Relaxed structures: Fd-3m C(110) on I4/mcm BaTe2(112)

8 cells of C(110) on 1 of BaTe2(112), with [001] along [11-1]; the film is strained by +1.2% and −4.8% in the plane and +0.7% along its normal. The learned potential PET-MAD placed the film on the substrate, for up to three pairs of terminations. DFT then relaxed up to 6 Å on each side of the interface, with the rest of the substrate held and the rest of the film rigid, and the same atoms of each slab alone.

The interface (Ba14C176H16Te28), relaxed in r2SCAN+rVV10:
234
Lattice="6.7786 0 0 0 10.1912 0 0 0 50.4" pbc="T T F"
Te 5.68 7.645 6.586
Te 4.517 1.152 7.509
Te 4.516 3.946 7.509
Ba 1.087 5.148 7.654
Ba 1.089 10.141 7.656
Te 3.592 7.648 8.411
Te 1.753 2.55 9.962
Ba 4.125 0.016 10.902
Ba 4.123 5.083 10.901
Te 0.747 6.253 10.926
Te 0.749 9.028 10.927
Te 6.461 2.548 11.834
Te 4.729 7.643 13.353
Ba 0.291 0 14.274
Te 3.68 1.152 14.274
Te 3.68 3.944 14.274
Ba 0.291 5.096 14.274
Te 2.631 7.643 15.195
Te 0.899 2.548 16.714
Ba 3.239 0 17.634
Ba 3.239 5.096 17.634
Te 6.628 6.247 17.634
Te 6.628 9.04 17.634
Te 5.579 2.548 18.555
Te 3.847 7.643 20.074
Ba 6.187 0 20.995
Te 2.798 1.152 20.995
Te 2.798 3.944 20.995
Ba 6.187 5.096 20.995
Te 1.748 7.643 21.915
Te 0.017 2.548 23.434
Ba 2.448 10.178 24.239
Ba 2.434 5.144 24.347
Te 5.882 6.24 24.345
Te 5.91 9.043 24.323
Te 4.658 2.523 25.288
Te 3.212 7.788 26.544
Te 1.544 3.917 27.688
Ba 5.213 10.081 27.826
Ba 4.953 4.936 27.887
Te 1.283 7.098 28.631
Te 1.786 0.987 28.651
C 0.203 0.835 30.313
C 2.938 2.054 30.292
C 6.19 2.11 30.305
C 3.653 3.369 30.267
C 6.236 4.663 30.312
C 3.66 5.907 30.281
C 0.183 5.963 30.32
C 2.863 7.19 30.281
C 0.182 8.436 30.297
C 3.643 8.468 30.269
C 6.225 9.736 30.301
C 2.925 9.782 30.255
C 3.746 0.82 30.391
C 0.13 3.396 30.358
C 2.949 4.64 30.355
C 6.161 7.198 30.433
C 1.136 0.829 31.54
C 1.986 2.094 31.529
C 1.144 3.369 31.482
C 4.518 3.363 31.542
C 5.337 4.648 31.541
C 1.949 4.652 31.488
C 1.124 5.935 31.534
C 1.973 7.199 31.541
C 1.135 8.465 31.526
C 4.488 8.477 31.547
C 1.975 9.747 31.521
C 4.55 0.818 31.6
C 5.36 2.096 31.574
C 4.501 5.918 31.556
C 5.302 7.202 31.59
C 5.372 9.734 31.565
C 0.279 0.822 32.824
C 3.673 0.822 32.84
C 2.824 2.099 32.82
C 6.219 2.107 32.827
C 0.278 3.38 32.814
C 3.664 3.376 32.816
C 2.815 4.644 32.817
C 6.205 4.648 32.815
C 0.275 5.923 32.818
C 3.654 5.915 32.822
C 2.816 7.197 32.822
C 6.199 7.195 32.838
C 0.279 8.465 32.819
C 3.656 8.474 32.826
C 2.817 9.745 32.819
C 6.214 9.731 32.829
C 1.123 0.826 34.089
C 4.512 0.826 34.089
C 1.97 2.1 34.089
C 5.359 2.1 34.089
C 1.123 3.374 34.089
C 4.512 3.374 34.089
C 1.97 4.648 34.089
C 5.359 4.648 34.089
C 1.123 5.921 34.089
C 4.512 5.921 34.089
C 1.97 7.195 34.089
C 5.359 7.195 34.089
C 1.123 8.469 34.089
C 4.512 8.469 34.089
C 1.97 9.743 34.089
C 5.359 9.743 34.089
C 0.275 0.826 35.356
C 3.664 0.826 35.356
C 2.817 2.1 35.356
C 6.207 2.1 35.356
C 0.275 3.374 35.356
C 3.664 3.374 35.356
C 2.817 4.647 35.356
C 6.207 4.647 35.356
C 0.275 5.922 35.356
C 3.664 5.922 35.356
C 2.817 7.195 35.356
C 6.207 7.195 35.356
C 0.275 8.469 35.356
C 3.664 8.469 35.356
C 2.817 9.743 35.356
C 6.207 9.743 35.356
C 1.123 0.826 36.623
C 4.512 0.826 36.623
C 1.97 2.1 36.624
C 5.359 2.1 36.624
C 1.123 3.374 36.623
C 4.512 3.374 36.623
C 1.97 4.648 36.624
C 5.359 4.648 36.624
C 1.123 5.921 36.623
C 4.512 5.921 36.623
C 1.97 7.195 36.624
C 5.359 7.195 36.624
C 1.123 8.469 36.623
C 4.512 8.469 36.623
C 1.97 9.743 36.624
C 5.359 9.743 36.624
C 0.275 0.826 37.891
C 3.664 0.826 37.891
C 2.817 2.1 37.891
C 6.207 2.1 37.891
C 0.275 3.374 37.891
C 3.664 3.374 37.891
C 2.817 4.647 37.891
C 6.207 4.647 37.891
C 0.275 5.922 37.891
C 3.664 5.922 37.891
C 2.817 7.195 37.891
C 6.207 7.195 37.891
C 0.275 8.469 37.891
C 3.664 8.469 37.891
C 2.817 9.743 37.891
C 6.207 9.743 37.891
C 1.123 0.826 39.158
C 4.512 0.826 39.158
C 1.97 2.1 39.158
C 5.359 2.1 39.158
C 1.123 3.374 39.158
C 4.512 3.374 39.158
C 1.97 4.648 39.158
C 5.359 4.648 39.158
C 1.123 5.921 39.158
C 4.512 5.921 39.158
C 1.97 7.195 39.158
C 5.359 7.195 39.158
C 1.123 8.469 39.158
C 4.512 8.469 39.158
C 1.97 9.743 39.158
C 5.359 9.743 39.158
C 0.276 0.825 40.42
C 3.665 0.825 40.42
C 2.817 2.099 40.42
C 6.207 2.099 40.42
C 0.276 3.373 40.42
C 3.665 3.373 40.42
C 2.817 4.647 40.42
C 6.207 4.647 40.42
C 0.276 5.921 40.42
C 3.665 5.921 40.42
C 2.817 7.195 40.42
C 6.207 7.195 40.42
C 0.276 8.469 40.42
C 3.665 8.469 40.42
C 2.817 9.743 40.42
C 6.207 9.743 40.42
C 1.125 0.825 41.684
C 4.514 0.825 41.684
C 1.97 2.099 41.684
C 5.36 2.099 41.684
C 1.125 3.373 41.684
C 4.514 3.373 41.684
C 1.97 4.647 41.684
C 5.36 4.647 41.684
C 1.125 5.921 41.684
C 4.514 5.921 41.684
C 1.97 7.194 41.684
C 5.36 7.194 41.684
C 1.125 8.468 41.684
C 4.514 8.468 41.684
C 1.97 9.742 41.684
C 5.36 9.742 41.684
C 0.266 0.826 42.933
C 3.656 0.826 42.933
C 2.83 2.1 42.933
C 6.22 2.1 42.933
C 0.266 3.373 42.933
C 3.656 3.373 42.933
C 2.83 4.648 42.933
C 6.22 4.648 42.933
C 0.266 5.921 42.933
C 3.656 5.921 42.933
C 2.83 7.195 42.933
C 6.22 7.195 42.933
C 0.266 8.469 42.933
C 3.656 8.469 42.933
C 2.83 9.743 42.933
C 6.22 9.743 42.933
H 0.886 0.826 43.827
H 4.276 0.826 43.827
H 2.214 2.099 43.828
H 5.603 2.099 43.828
H 0.886 3.374 43.827
H 4.276 3.374 43.827
H 2.214 4.646 43.828
H 5.603 4.646 43.828
H 0.886 5.922 43.827
H 4.276 5.922 43.827
H 2.214 7.194 43.828
H 5.603 7.194 43.828
H 0.886 8.469 43.827
H 4.276 8.469 43.827
H 2.214 9.742 43.828
H 5.603 9.742 43.828
